Relaxed structures from a DFT study of one Pb atom on free-standing pristine monolayer 1T-HfSe2

They can include metastable forms and reference structures, such as a clean host or a free molecule. Learned potentials proposed many of the starting structures, and made any amorphous part.

A slab (Hf16PbSe32), relaxed in r2SCAN+rVV10:
49
Lattice="15.019 0 0 -7.5095 13.0068 0 0 0 17" pbc="T T F"
Se 0.954 2.72 6.067
Se 8.415 2.744 6.111
Se 12.174 2.726 6.093
Se 4.725 2.751 6.126
Se -0.948 5.934 6.133
Se 2.863 5.975 6.108
Se 10.278 5.972 6.109
Se -2.829 9.212 6.115
Se 0.942 9.212 6.121
Se 4.705 9.166 6.108
Se 8.427 9.166 6.125
Se 6.569 12.446 6.066
Se -4.727 12.485 6.134
Se -0.945 12.477 6.116
Se 2.835 12.487 6.134
Se 6.566 5.964 6.152
Hf -0.939 1.626 7.493
Hf 2.889 1.677 7.624
Hf 10.245 1.681 7.641
Hf 1.022 4.919 7.618
Hf 12.114 4.917 7.639
Hf 4.7 11.29 7.618
Hf 8.439 11.29 7.623
Hf 6.574 1.62 7.7
Hf 4.717 4.891 7.738
Hf 8.423 4.894 7.737
Hf -4.685 8.132 7.698
Hf -0.94 8.124 7.662
Hf 2.802 8.138 7.693
Hf 6.569 8.1 7.738
Hf -2.814 11.382 7.671
Hf 0.942 11.382 7.662
Se 0.965 0.527 9.209
Se 4.677 0.546 9.237
Se 8.459 0.54 9.233
Se 12.181 0.523 9.211
Se -0.935 3.822 9.21
Se -2.81 7.037 9.232
Se 0.935 7.031 9.235
Se -4.707 10.307 9.237
Se -0.937 10.296 9.228
Se 2.826 10.307 9.236
Se 2.795 3.783 9.253
Se 6.568 3.78 9.29
Se 10.343 3.784 9.263
Se 4.679 7.053 9.274
Se 8.459 7.053 9.289
Se 6.57 10.321 9.252
Pb -0.94 1.628 10.934

A slab (Hf16PbSe32), relaxed in r2SCAN+rVV10:
49
Lattice="15.019 0 0 -7.5095 13.0068 0 0 0 17" pbc="T T F"
Se 0.952 2.708 6.088
Se 4.731 2.735 6.085
Se 8.405 2.734 6.083
Se 12.187 2.709 6.089
Se 6.569 5.916 6.085
Se -0.94 5.958 6.096
Se 2.826 5.955 6.121
Se 10.311 5.955 6.119
Se -2.822 9.216 6.096
Se 0.941 9.217 6.097
Se 4.702 9.202 6.089
Se 8.436 9.202 6.09
Se -4.69 12.481 6.089
Se -0.941 12.48 6.12
Se 2.809 12.481 6.089
Se 6.569 12.466 6.149
Hf -0.939 1.694 7.589
Hf 2.917 1.686 7.599
Hf 10.217 1.687 7.597
Hf 6.567 8.008 7.598
Hf -6.519 11.348 7.588
Hf 4.634 11.352 7.589
Hf 6.569 1.618 7.715
Hf -2.823 4.896 7.658
Hf 0.942 4.9 7.661
Hf 4.681 4.882 7.713
Hf 8.456 4.884 7.714
Hf -4.681 8.118 7.66
Hf -0.943 8.13 7.654
Hf 2.8 8.12 7.66
Hf -2.802 11.379 7.66
Hf 0.915 11.375 7.66
Se 4.673 0.543 9.236
Se 8.466 0.544 9.235
Se 0.965 0.558 9.234
Se 12.175 0.558 9.234
Se -0.94 3.779 9.213
Se 2.807 3.778 9.235
Se 6.569 3.795 9.247
Se 10.333 3.778 9.234
Se -2.818 7.045 9.233
Se 0.938 7.046 9.234
Se 4.704 7.062 9.235
Se 8.436 7.061 9.235
Se -4.708 10.305 9.211
Se -0.94 10.298 9.233
Se 2.828 10.306 9.212
Se 6.569 10.269 9.234
Pb 6.57 12.467 10.917

A slab (Hf16PbSe32), relaxed in r2SCAN+rVV10:
49
Lattice="15.019 0 0 -7.5095 13.0068 0 0 0 17" pbc="T T F"
Se 0.944 2.726 6.132
Se 4.737 2.765 6.114
Se 12.152 2.767 6.108
Se -0.944 6.004 6.121
Se 2.826 6.006 6.12
Se 6.588 5.956 6.128
Se 10.31 5.959 6.106
Se 8.445 9.239 6.068
Se -2.839 9.278 6.131
Se 0.943 9.269 6.12
Se 4.725 9.277 6.137
Se -4.67 12.524 6.096
Se -0.909 12.544 6.112
Se 6.553 12.519 6.066
Se 2.779 12.551 6.128
Se 8.45 2.757 6.151
Hf -6.575 11.425 7.497
Hf 2.9 1.712 7.64
Hf 13.994 1.71 7.619
Hf 6.576 8.084 7.625
Hf 10.314 8.082 7.62
Hf -2.74 11.48 7.64
Hf 4.617 11.478 7.623
Hf 6.593 1.685 7.739
Hf 10.298 1.686 7.737
Hf -2.806 4.931 7.691
Hf 0.934 4.918 7.665
Hf 4.681 4.925 7.704
Hf 8.446 4.894 7.737
Hf -0.948 8.176 7.663
Hf 2.81 8.172 7.679
Hf 0.933 11.416 7.703
Se 0.929 0.616 9.213
Se -0.942 3.823 9.236
Se 2.805 3.828 9.234
Se -2.831 7.098 9.235
Se 0.93 7.087 9.231
Se 4.705 7.101 9.24
Se -4.674 10.322 9.213
Se -0.954 10.34 9.233
Se 2.829 10.35 9.24
Se 6.539 10.326 9.21
Se 4.674 0.577 9.263
Se 8.448 0.575 9.289
Se 12.22 0.576 9.254
Se 6.559 3.846 9.291
Se 10.337 3.847 9.272
Se 8.446 7.113 9.255
Pb -6.575 11.426 10.934

A slab (Hf16PbSe32), relaxed in r2SCAN+rVV10:
49
Lattice="15.019 0 0 -7.5095 13.0068 0 0 0 17" pbc="T T F"
Se 6.117 12.655 5.872
Se 0.888 3.003 6.122
Se 11.605 3.12 6.219
Se 2.374 12.538 6.412
Se -1.032 6.135 6.64
Se 8.104 2.828 6.845
Se 3.017 5.972 6.809
Se 0.962 9.182 6.833
Hf 13.779 2.028 7.034
Se 10.119 6.202 6.982
Se 5.002 9.09 7.026
Se -1.149 12.401 7.136
Se 6.541 6.066 7.19
Se -2.928 9.305 7.227
Se 4.442 2.469 7.373
Hf 4.422 11.613 7.529
Se 8.487 9.466 7.745
Se -4.746 12.381 7.833
Hf 10.189 1.748 8.015
Hf 0.899 4.816 7.963
Hf 12.113 4.946 8.174
Hf -0.839 8.058 8.398
Hf 2.89 8.148 8.409
Hf 0.906 11.359 8.407
Pb 7.507 12.983 8.492
Hf 6.602 1.607 8.601
Hf 4.618 4.814 8.597
Hf 8.347 4.908 8.608
Hf -4.607 8.023 8.837
Hf 6.609 8.148 9.044
Hf -2.681 11.217 8.994
Se 12.255 0.582 9.171
Se -0.981 3.497 9.261
Hf 3.081 1.351 9.475
Se 3.065 10.495 9.632
Se 10.434 3.658 9.782
Se 0.965 6.898 9.817
Se 8.655 0.563 9.873
Se 2.505 3.874 9.98
Se -2.613 6.763 10.027
Hf -6.275 10.943 9.97
Se 6.544 3.782 10.174
Se 4.489 6.991 10.197
Se -0.597 10.136 10.163
Se 8.537 6.828 10.368
Se 5.128 0.426 10.595
Se -4.103 9.847 10.789
Se 6.619 9.963 10.883
Se 1.38 0.314 11.128
